Relaxed structures: I4/mmm TaNi2(001) on Fm-3m TaN(100)

1 cell of TaNi2(001) on 1 of TaN(100), with [100] along [011]; the film is strained by −1.0% and −1.0% in the plane and +0.9% along its normal. The learned potential PET-MAD placed the film on the substrate, for up to three pairs of terminations. DFT then relaxed up to 6 Å on each side of the interface, with the rest of the substrate held and the rest of the film rigid, and the same atoms of each slab alone.

The interface (6 N, 6 Ni and 9 Ta atoms), relaxed in r2SCAN+rVV10:
21
Lattice="3.1032 0 0 0 3.1032 0 0 0 38.4" pbc="T T F"
N 2.826 3.003 7.435
Ta 1.272 1.448 7.796
Ta 2.865 3.025 9.722
N 1.314 1.476 9.973
N 2.802 3.011 11.977
Ta 1.259 1.462 12.188
Ta 3.084 0.041 14.238
N 1.544 1.598 14.273
Ta 1.272 1.529 16.367
N 2.857 3.094 16.534
N 1.333 1.561 18.527
Ta 2.879 0.001 18.828
Ni 1.307 1.537 20.507
Ta 2.862 3.09 21.914
Ni 1.308 1.536 23.168
Ni 2.86 3.088 24.482
Ta 1.307 1.535 25.805
Ni 2.856 3.087 27.118
Ni 1.305 1.536 28.39
Ta 2.854 3.083 29.758
Ni 1.302 1.533 31.007

The strained slab of I4/mmm TaNi2(001) alone (6 Ni and 3 Ta atoms), relaxed in r2SCAN+rVV10:
9
Lattice="3.1032 0 0 0 3.1032 0 0 0 24" pbc="T T F"
Ni 1.278 1.505 6.796
Ta 2.83 3.056 8.068
Ni 1.278 1.505 9.397
Ni 2.83 3.057 10.677
Ta 1.279 1.505 12.002
Ni 2.828 3.057 13.315
Ni 1.277 1.506 14.586
Ta 2.826 3.053 15.954
Ni 1.273 1.502 17.204
